Relaxed structures: In0.75Al0.25P0.9375Sb0.0625/Cd0.375Mg0.625S0.875Te0.125 on InP0.9375Sb0.0625(110)

Each layer is strained to the substrate's lattice, and an alloy is one quasirandom cell.

Bulk In0.75Al0.25P0.9375Sb0.0625, strained in its (110) plane (4 Al, 12 In, 15 P and 1 Sb atoms), relaxed in r2SCAN+rVV10:
32
Lattice="8.3792 0 0 0 11.85 0 0 0 8.1174" pbc="T T T"
P 2.106 10.265 0.92
P 2.216 4.532 1.012
P 6.171 4.55 1.002
In 0.039 5.9 0.99
Al 4.159 5.911 0.996
P 6.284 10.346 1.013
In 0.022 11.811 0.999
In 4.173 11.789 1.001
P 0.023 1.564 3.016
In 2.139 3.009 3.038
P 4.162 7.207 3.029
P 0.028 7.401 3.033
In 6.237 8.72 2.951
P 4.143 1.418 3.116
In 6.223 2.985 3.062
In 2.15 8.845 3.06
In 0.154 0.073 5.088
Al 4.028 0.077 5.092
P 2.198 4.551 5.073
P 6.176 4.577 5.088
In 0.015 5.932 5.095
Al 4.167 5.931 5.091
Sb 6.19 10.457 5.065
P 2.212 10.352 5.177
P 4.157 1.441 7.034
P 0.016 1.587 7.132
In 2.142 3.011 7.107
In 6.225 2.982 7.086
P 4.069 7.303 7.117
P 0.133 7.496 7.11
Al 2.147 8.853 7.099
In 6.248 8.727 7.185

Bulk Cd0.375Mg0.625S0.875Te0.125, strained in its (110) plane (6 Cd, 10 Mg, 14 S and 2 Te atoms), relaxed in r2SCAN+rVV10:
32
Lattice="8.3792 0 0 0 11.85 0 0 0 8.1036" pbc="T T T"
Mg 4.169 5.719 0.829
Cd 8.355 5.744 0.919
S 6.283 10.409 0.916
S 2.099 10.485 0.922
Cd 4.206 0.083 0.988
Cd 8.365 0.064 0.993
S 2.133 4.312 0.972
S 6.208 4.303 0.978
S 8.367 1.612 3.043
Te 4.272 7.358 3.014
Cd 2.139 9.107 3.05
Mg 6.28 9.212 3.038
S 4.191 1.559 3.099
Mg 2.099 2.952 3.055
Mg 6.267 2.959 3.063
Te 8.335 7.414 3.124
Cd 8.37 0.041 5.081
Mg 4.213 0.074 5.084
S 2.104 4.372 5.11
S 6.283 4.363 5.113
S 2.164 10.541 5.149
S 6.225 10.459 5.14
Mg 4.2 5.731 5.21
Mg 0 5.691 5.261
S 4.197 1.575 7.022
S 8.319 7.386 7.045
S 8.374 1.622 7.083
Mg 2.101 2.891 7.074
Mg 6.278 2.897 7.079
S 4.241 7.335 7.075
Cd 2.102 8.8 7.066
Mg 6.267 8.833 7.063

A superlattice of the two layers (8 Al, 12 Cd, 24 In, 20 Mg, 30 P, 28 S, 2 Sb and 4 Te atoms), relaxed in r2SCAN:
128
Lattice="8.3792 0 0 0 11.85 0 0 0 32.4421" pbc="T T T"
P 6.282 10.355 0.789
P 2.223 4.553 0.862
P 6.155 4.532 0.955
P 2.092 10.406 1.012
In 0.005 5.842 1.054
Al 4.185 5.904 1.062
In 4.215 11.8 1.097
In 8.346 11.823 1.108
In 6.235 8.812 2.814
P 0.018 1.673 3.015
In 2.146 3.125 2.959
P 4.166 7.289 3.018
P 0.029 7.487 2.977
P 4.147 1.518 3.123
In 6.218 3.084 3.063
In 2.156 8.928 3.08
P 2.197 4.64 5.031
Sb 6.19 10.522 4.981
In 0.153 0.153 5.071
Al 4.031 0.159 5.082
P 6.176 4.677 5.083
In 0.015 6.033 5.061
Al 4.167 6.026 5.076
P 2.213 10.439 5.189
P 4.159 1.533 7.011
P 0.014 1.676 7.103
In 2.139 3.104 7.072
In 6.227 3.074 7.07
P 4.067 7.401 7.09
P 0.132 7.591 7.079
In 6.247 8.831 7.148
Al 2.145 8.946 7.096
P 2.101 10.365 9.024
In 4.169 0.036 9.095
In 0.015 0.059 9.091
P 2.214 4.623 9.105
P 6.168 4.643 9.1
In 0.034 5.996 9.077
Al 4.159 6.005 9.07
P 6.279 10.439 9.116
P 0.015 1.666 11.103
In 2.135 3.111 11.147
P 4.164 7.309 11.08
P 0.022 7.502 11.114
In 6.234 8.833 11.083
P 4.144 1.515 11.208
In 6.219 3.094 11.167
In 2.148 8.936 11.153
Al 4.161 6.072 13.145
In 0.155 0.153 13.154
Al 4.021 0.166 13.173
P 2.193 4.674 13.188
P 6.169 4.701 13.197
In 0.009 6.065 13.194
Sb 6.189 10.541 13.249
P 2.205 10.446 13.26
P 4.149 1.521 15.1
In 2.122 3.039 15.14
In 6.241 2.976 15.074
P 4.041 7.41 15.127
P 0.02 1.647 15.196
P 0.144 7.564 15.244
Al 2.143 8.927 15.164
In 6.245 8.746 15.341
Mg 4.168 5.717 17.033
S 2.114 10.315 17.033
Cd 0.039 5.817 17.089
Cd 0.005 0.049 17.151
Cd 4.2 0.058 17.159
S 6.238 4.327 17.245
S 2.159 4.312 17.338
S 6.286 10.381 17.352
Cd 2.131 8.988 19.243
S 0.006 1.518 19.291
S 4.198 1.462 19.345
Mg 2.116 2.845 19.348
Mg 6.277 2.865 19.287
Te 4.281 7.266 19.29
Te 8.319 7.33 19.423
Mg 6.269 9.116 19.415
S 2.162 10.446 21.343
Mg 4.201 11.838 21.337
Cd 8.37 11.817 21.34
S 2.107 4.282 21.384
S 6.285 4.26 21.354
Mg -0.001 5.598 21.528
Mg 4.204 5.629 21.49
S 6.216 10.394 21.469
S 4.193 1.482 23.278
Mg 2.114 2.805 23.344
Mg 6.268 2.805 23.329
S 8.322 7.291 23.311
Cd 2.11 8.712 23.28
Mg 6.271 8.733 23.34
S 8.378 1.544 23.35
S 4.251 7.234 23.365
S 2.159 4.232 25.335
S 6.215 4.212 25.332
Mg 4.194 5.646 25.251
Cd 8.37 5.649 25.289
S 6.281 10.315 25.27
S 2.101 10.381 25.262
Cd 4.204 11.837 25.347
Cd 8.368 11.82 25.354
S 8.372 1.533 27.399
Mg 2.114 2.852 27.388
Mg 6.261 2.859 27.4
Cd 2.139 9.007 27.394
Mg 6.256 9.095 27.356
S 4.192 1.466 27.462
Te 4.261 7.236 27.495
Te 8.326 7.32 27.496
S 2.096 4.253 29.434
S 6.215 10.396 29.406
Mg 4.198 11.839 29.446
Cd 8.365 11.829 29.446
S 6.279 4.247 29.457
S 2.156 10.465 29.484
Mg 0 5.574 29.613
Mg 4.186 5.579 29.696
Mg 6.275 8.75 31.278
S 4.196 1.463 31.437
Mg 2.121 2.844 31.441
S 8.323 7.305 31.373
S 8.371 1.54 31.498
Mg 6.256 2.869 31.481
Cd 2.086 8.8 31.483
S 4.238 7.233 31.576
